Relaxed structures: amorphous Al59Si24Hf17 oxide

A learned potential made each cell by melting and quenching, and DFT then relaxed it at 0 K.

A cell of the glass, with its volume free (Al22Hf6O63Si9), relaxed in r2SCAN+rVV10:
100
Lattice="10.4717 0 0 0 10.4717 0 0 0 10.4717" pbc="T T T"
Hf 0.855 6.855 0.082
Hf 7.691 0.97 0.179
O 4.82 7.127 0.228
O 7.074 2.971 0.274
Al 0.124 0.033 0.36
O 7.533 7.556 0.403
O 3.772 9.991 0.4
O 4.068 2.203 0.529
O 2.586 5.744 0.481
Si 0.736 2.805 0.65
O 9.62 2.988 0.555
Al 6.306 6.351 0.804
Al 3.769 8.312 1.032
Hf 3.469 4.018 1.077
Si 4.457 0.789 1.205
O 1.038 1.313 1.151
O 0.419 8.91 1.167
O 6.057 0.579 1.266
O 5.382 4.722 1.338
O 9.082 0.373 1.55
O 1.381 3.829 1.747
O 8.016 4.92 1.758
Al 6.756 3.645 2.008
O 9.377 7.117 2.211
O 1.459 7.078 2.352
Si 0.165 8.074 2.544
O 3.927 0.655 2.722
O 6.615 6.769 2.737
Si 8.172 6.198 2.769
O 3.88 7.936 2.766
Al 9.264 1.487 2.901
O 7.734 2.334 2.891
O 3.323 3.698 3.119
Al 1.521 3.594 3.519
O 10.46 2.607 3.623
O 6.121 3.854 3.745
Al 2.599 6.772 3.761
Al 5.289 7.356 3.79
Al 4.864 0.112 4.025
O 0.112 8.539 4.048
O 5.935 9.157 4.054
O 4.182 5.955 4.207
Al 4.525 4.233 4.27
O 1.337 5.297 4.263
O 8.607 5.759 4.262
O 9.28 0.661 4.499
Al 7.028 2.528 4.521
O 5.877 1.265 4.902
O 1.779 2.618 5.104
Al 0.271 1.607 5.17
O 8.296 8.623 5.247
Al 9.777 9.598 5.216
O 2.475 7.693 5.31
Hf 10.215 5.787 5.353
O 3.828 10.279 5.409
Si 6.756 8.817 5.463
O 0.986 10.468 5.508
O 5.95 7.367 5.598
O 4.263 3.222 5.71
Al 2.371 9.444 5.81
O 7.911 2.821 5.954
Si 2.773 2.98 6.324
O 9.906 4.359 6.558
O 0.385 7.17 6.705
O 6.366 9.829 6.719
Hf 4.872 1.128 6.77
O 10.114 1.843 6.998
O 2.212 4.296 7.019
Si 8.982 3.129 7.094
Al 2.245 7.165 7.141
O 9.789 9.521 7.141
Al 5.554 6.628 7.177
O 3.008 1.727 7.308
O 6.033 4.99 7.299
O 2.284 8.916 7.505
O 3.881 6.738 7.713
Si 9.849 7.991 7.747
O 8.528 7.1 7.818
Al 10.437 0.436 8.14
O 5.894 2.093 8.098
O 6.114 7.807 8.341
Si 6.01 9.387 8.342
O 4.49 10.061 8.316
O 8.38 3.45 8.558
Al 2.259 4.415 8.724
O 1.755 6.141 8.713
Hf 5.987 3.88 8.863
Al 2.835 9.66 9.096
O 1.31 0.075 9.269
O 4.013 4.555 9.321
O 10.374 8.094 9.255
O 6.97 10.161 9.316
O 9.418 0.587 9.542
Al 3.58 6.482 9.534
Al 8.261 6.779 9.542
O 1.567 3.284 9.801
O 7.125 5.355 9.813
O 9.68 5.688 10.126
O 2.633 8.073 10.064
Al 8.572 4.205 10.321

A cell of the glass, with its volume free (Al22Hf6O63Si9), relaxed in r2SCAN+rVV10:
100
Lattice="10.6374 0 0 0 10.6374 0 0 0 10.6374" pbc="T T T"
O 7.835 6.52 0.12
Al 9.197 10.401 0.24
Al 1.268 1.928 0.35
O 10.485 0.923 0.428
O 2.879 1.197 0.396
O 5.058 7.168 0.445
O 7.767 0.747 0.498
O 6.085 4.837 0.567
O 5.658 2.044 0.744
O 4.612 10.17 0.72
O 1.899 5.295 0.764
O 9.709 5.366 1.135
Al 4.604 8.592 1.441
Si 1.541 8.801 1.516
Hf 4.272 5.508 1.623
O 0.426 7.658 1.718
Al 0.587 5.953 1.807
O 2.969 8.08 1.756
Al 7.227 1.63 1.94
O 9.385 9.84 1.907
O 0.908 2.499 2.003
O 3.864 3.46 2.043
Hf 7.68 5.377 2.002
Hf 4.107 1.289 2.054
O 7.563 3.384 2.247
Al 10.441 0.793 2.388
O 1.365 10.213 2.374
O 5.973 0.833 2.897
O 8.846 1.612 2.926
O 5.911 5.898 2.901
O 8.153 7.192 2.924
O 5.621 8.574 2.928
Hf 2.188 3.571 3.158
Al 9.171 8.656 3.217
O 3.196 5.674 3.292
O 0.76 5.21 3.376
O 3.734 10.275 3.376
O 2.83 1.782 3.717
Si 8.424 3.051 3.748
Al 6.566 7.32 3.747
Al 5.4 10.107 3.839
Al 2.104 0.133 3.988
O 8.603 4.722 4.014
O 10.618 8.584 4.109
O 0.372 0.868 4.176
O 7.909 9.354 4.306
O 7.077 2.69 4.633
Al 1.959 5.841 4.557
O 9.663 2.887 4.973
O 2.299 4.165 5.178
Si 10.302 1.481 5.52
O 5.72 10.018 5.525
O 6.613 7.542 5.562
Al 0.812 8.565 5.559
Si 7.072 9.17 5.657
O 1.906 10.015 5.674
Al 9.212 4.673 5.821
O 1.564 6.982 5.772
O 6.214 4.992 5.924
Si 6.658 3.457 5.982
O 9.398 0.485 6.348
O 0.832 1.892 6.605
O 0.167 4.774 6.602
O 5.72 2.405 6.77
O 8.683 6.106 6.814
O 8.095 3.538 6.863
O 10.268 8.41 6.869
O 3.147 1.69 6.977
Hf 1.842 3.672 7.04
Al 6.883 6.319 7.008
Al 1.944 0.431 7.139
O 7.768 9.402 7.084
Si 4.369 2.52 7.604
O 3.752 3.995 7.62
Al 9.54 9.863 7.571
Hf 0.256 6.608 7.659
O 0.616 10.343 8.237
O 1.757 7.874 8.335
Al 7.811 4.022 8.539
O 6.542 5.247 8.548
O 6.465 7.615 8.536
O 1.704 5.258 8.562
O 2.972 10.24 8.632
Al 7.046 9.243 8.676
Si 1.658 9.278 9.026
O 4.568 2.014 9.163
O 5.912 10.489 9.157
O 8.729 9.735 9.282
O 6.924 2.824 9.396
O 9.2 4.541 9.381
O 10.14 6.96 9.489
O 1.564 3.117 9.732
Al 4.045 0.33 9.851
Si 2.257 4.584 9.94
Al 6.243 6.412 9.912
Al 6.573 1.237 9.984
O 3.885 4.537 10.226
Al 5.369 3.471 10.267
Si 9.27 5.883 10.259
O 1.402 9.303 10.599

A cell of the glass, with its volume free (Al22Hf7O65Si9), relaxed in r2SCAN+rVV10:
103
Lattice="10.7118 0 0 0 10.7118 0 0 0 10.7118" pbc="T T T"
Al 6.861 0.028 0.134
Si 7.199 3.901 0.131
O 1.246 3.487 0.154
O 2.357 8.495 0.178
O 3.592 2.444 0.326
Si 2.838 3.84 0.302
O 9.729 7.987 0.376
O 7.721 5.393 0.576
Al 0.155 6.62 0.718
O 8.538 10.576 0.662
O 8.228 2.836 0.787
Al 10.226 0.435 0.94
O 5.761 3.88 0.913
O 5.928 9.358 0.865
Al 4.972 5.408 1.28
O 6.284 1.188 1.36
O 3.283 4.951 1.372
O 3.869 0.102 1.585
Al 4.571 1.75 1.556
Al 2.366 8.367 1.907
Al 8.838 9.13 1.906
O 10.019 5.718 2.033
Si 4.782 9.624 2.021
O 10.533 9.783 2.047
O 1.25 7.059 2.052
O 4.142 8.088 2.168
O 10.07 1.681 2.251
Hf 7.94 1.797 2.461
Hf 8.043 5.753 2.496
O 8.025 7.718 2.56
O 5.85 6.024 2.699
O 1.957 1.821 3.028
O 8.181 10.448 3.135
O 4.465 2.367 3.188
O 2.157 9.305 3.313
Al 0.245 6.516 3.418
Si 0.423 1.809 3.508
O 8.122 3.712 3.534
O 5.443 9.628 3.506
Al 0.544 9.637 3.722
Hf 5.204 7.484 3.934
Si 3.143 2.279 4.074
O 6.816 1.617 4.231
O 0.177 3.279 4.175
O 10.418 8.134 4.294
O 0.216 0.507 4.444
O 9.429 5.803 4.483
O 1.339 6.04 4.742
Hf 6.918 10.377 4.709
O 2.745 3.656 4.78
Al 9.458 4.051 4.843
Al 7.037 3.107 5.139
O 3.869 7.066 5.203
O 6.579 8.289 5.178
O 6.181 4.599 5.32
O 3.275 1.221 5.371
Al 1.396 4.432 5.473
Al 9.742 7.164 5.643
O 8.62 2.907 5.904
O 1.957 9.16 6.153
O 5.774 0.129 6.348
Hf 2.242 7.217 6.344
O 8.268 9.76 6.304
O 10.565 4.144 6.442
Al 4.634 1.549 6.547
O 8.311 7.122 6.601
Si 7.331 8.35 6.638
Al 5.405 4.321 6.831
O 6.247 2.555 6.869
O 0.228 7.001 6.926
Hf 1.985 0.192 7.047
O 0.012 0.886 7.084
O 4.033 3.19 7.05
Al 9.793 2.524 7.227
O 2.028 5.081 7.156
Al 9.315 10.56 7.6
O 3.883 0.509 7.791
O 5.068 5.67 7.793
O 6.249 8.64 7.768
O 8.57 1.391 8.038
Al 2.769 3.734 8.03
Al 5.324 10.159 8.048
Hf 10.611 5.526 8.324
Al 7.007 2.02 8.41
O 2.921 7.388 8.449
O 1.792 2.355 8.478
O 9.477 9.228 8.676
O 1.876 9.858 8.71
O 10.233 3.406 8.827
O 9.095 6.538 8.996
Al 4.045 6.083 9.068
O 6.341 0.515 9.205
O 6.998 3.512 9.285
Si 2.821 8.788 9.409
O 4.465 9.147 9.399
O 3.245 4.555 9.527
Si 8.949 8.026 9.627
Si 0.663 2.533 9.683
O 0.812 5.996 9.949
O 7.432 8.37 10.022
O 0.166 1.129 10.244
Al 5.758 8.142 10.224
O 4.973 6.587 10.528

A cell of the glass, with its volume free (Al22Hf6O63Si9), relaxed in r2SCAN+rVV10:
100
Lattice="10.5677 0 0 0 10.5677 0 0 0 10.5677" pbc="T T T"
O 0.415 3.602 0.05
O 4.994 6.424 0.124
Al 0.103 10.251 0.079
O 5.818 2.655 0.195
Si 1.813 4.331 0.367
O 4.613 9.723 0.38
Al 7.491 2.225 0.601
O 8.346 3.811 0.917
O 2.725 3.055 0.959
O 9.898 9.008 1.028
Al 3.016 9.625 0.998
O 0.189 0.944 1.287
Al 4.495 2.989 1.266
Al 7.966 5.531 1.263
O 7.927 0.898 1.582
O 1.754 5.382 1.63
O 2.784 7.925 1.565
Hf 0.567 7.383 1.718
Al 1.569 1.899 1.762
O 2.825 0.613 1.93
Hf 4.356 6.576 1.994
O 9.305 6.334 2.128
O 4.653 4.443 2.333
O 6.71 6.401 2.286
Hf 9.175 10.33 2.488
O 5.038 1.972 2.592
O 7.863 8.895 3.002
O 1.422 3.091 3.103
O 0.606 9.11 3.129
Si 6.901 7.674 3.318
O 5.303 8.049 3.33
Al 4.004 0.746 3.387
Al 1.835 4.939 3.375
O 3.223 6.148 3.666
O 3.239 9.568 3.681
O 0.616 6.162 3.754
Al 4.974 3.439 3.855
O 8.138 4.366 3.976
O 9.54 0.931 4.057
Hf 9.298 6.055 4.211
Si 1.667 9.648 4.23
O 1.583 0.664 4.542
O 3.712 2.214 4.533
Al 1.952 2.419 4.663
Al 4.511 8.903 4.686
O 5.124 0.002 4.819
O 6.279 2.627 4.849
O 7.424 7.152 4.81
O 2.203 4.389 5.106
O 5.122 4.783 5.145
Si 7.603 3.506 5.221
Al 3.665 5.789 5.32
Si 9.848 1.556 5.478
O 9.771 7.66 5.529
O 1.729 8.715 5.535
O 0.511 2.631 5.705
Al 5.31 1.422 5.854
O 8.595 2.472 5.935
O 4.314 7.634 5.857
O 9.799 4.942 5.958
Al 8.209 7.903 6.344
Al 0.902 4.314 6.392
Al 0.72 7.637 6.442
O 7.358 4.583 6.512
O 9.822 0.431 6.65
O 4.08 1.944 7.027
Al 5.589 5.022 7.043
O 1.234 6.02 7.03
O 3.856 5.539 7.072
O 7.726 9.343 7.113
O 6.519 1.343 7.157
Si 8.782 5.152 7.268
O 8.447 6.667 7.542
O 1.738 0.929 7.724
O 1.987 3.612 7.682
Al 4.37 7.648 7.654
Al 0.455 10.4 7.78
O 0.65 8.651 7.904
Si 2.724 2.146 7.967
Hf 8.063 0.415 8.095
O 5.814 6.597 8.117
Al 2.534 5.52 8.21
O 5.669 3.9 8.323
O 4.777 9.227 8.294
O 9.481 4.324 8.413
O 2.905 7.308 8.582
Hf 5.426 2.097 8.803
O 9.897 0.026 9.137
Al 1.545 8.069 9.341
O 3.499 2.021 9.379
O 6.508 0.27 9.478
O 8.289 2.157 9.538
Si 6.281 6.729 9.728
Si 5.571 9.501 9.68
O 2.69 4.967 9.806
O 6.632 8.304 9.949
Al 9.355 3.548 9.96
O 7.551 5.88 10.181
O 1.737 9.613 10.278
O 0.667 7.021 10.38

A cell of the glass, with its volume free (Al22Hf7O65Si9), relaxed in r2SCAN+rVV10:
103
Lattice="10.4288 0 0 0 10.4288 0 0 0 10.4288" pbc="T T T"
O 9.413 2.565 0.323
Al 6.046 1.507 0.438
O 4.394 2.886 0.374
O 0.092 7.372 0.508
O 1.7 9.389 0.476
Si 0.775 5.931 0.617
O 6.378 7.352 0.633
Al 9.291 0.829 0.745
O 7.564 0.434 0.75
O 1.866 2.143 0.763
O 2.481 6.188 0.819
Al 7.923 3.399 0.898
O 7.175 4.995 0.997
O 5.093 0.099 1.169
Al 4.789 3.688 1.908
O 0.382 5.007 1.889
O 6.35 2.751 1.982
O 4.661 5.443 2.245
Al 1.924 9.272 2.17
O 9.89 0.233 2.29
O 3.483 8.349 2.384
Al 2.053 1.909 2.461
Hf 6.717 6.38 2.506
Al 3.273 6.573 2.455
O 8.532 6.959 2.509
O 8.721 3.355 2.614
O 2.679 0.305 2.731
Al 4.497 9.866 2.69
O 3.601 2.824 2.991
Si 10.228 3.958 2.993
O 0.841 8.241 3.011
O 5.984 8.741 2.959
O 0.763 2.699 3.246
Al 9.569 7.994 3.33
Al 7.212 3.039 3.703
Al 9.099 0.427 3.819
O 7.037 4.812 3.912
O 2.386 6.389 3.914
O 8.357 9.169 4.031
O 4.774 0.62 4.12
O 7.602 1.298 4.154
Si 6.821 8.61 4.331
Si 4.182 2.166 4.406
O 10.071 4.726 4.394
O 6.655 7.025 4.599
Si 1.484 7.551 4.603
O 5.642 2.796 4.69
O 10.23 7.46 4.881
O 2.124 8.983 5.083
Al 6.256 0.851 5.247
O 10.079 0.64 5.262
O 6.017 9.403 5.498
O 3.101 2.189 5.574
Hf 7.539 5.512 5.796
O 8.272 3.465 5.873
Al 10.004 3.986 5.951
O 1.506 6.821 6.262
O 8.193 7.42 6.541
Al 10.062 7.241 6.616
O 4.108 7.302 6.599
Si 9.443 0.252 6.699
O 7.994 10.046 6.714
O 9.498 5.485 6.807
Hf 2.003 10.084 6.762
O 6.212 1.485 6.878
O 3.378 4.812 6.861
Al 5.02 8.727 6.879
O 0.849 3.567 6.971
Al 2.516 2.998 7.13
Si 2.858 6.376 7.058
O 4.055 10.187 7.119
O 6.392 4.588 7.199
O 10.385 9.401 7.204
O 1.548 1.357 7.585
O 9.232 1.574 7.654
Al 7.807 8.624 7.74
Hf 7.503 2.785 7.8
Al 4.784 4.487 7.926
Al 4.821 1.099 8.038
O 4.316 2.795 7.976
O 6.135 8.496 8.207
O 10.214 7.098 8.368
O 9.119 3.852 8.497
O 1.999 9.085 8.475
Si 9.508 5.533 8.616
O 2.555 6.462 8.622
Hf 0.21 2.483 8.986
O 8.015 6.036 9.008
O 2.194 3.268 9.053
O 5.909 0.553 9.276
O 3.426 0.883 9.442
O 5.012 5.565 9.382
O 8.389 8.933 9.391
Hf 0.136 8.825 9.509
O 10.307 0.447 9.766
O 6.957 2.84 9.814
O 0.255 5.06 9.754
Al 3.027 9.633 9.813
Al 3.673 6.721 9.876
Al 6.669 5.953 10.032
O 4.24 8.393 9.991
Si 3.023 2.332 10.093
Hf 6.419 9.26 10.262
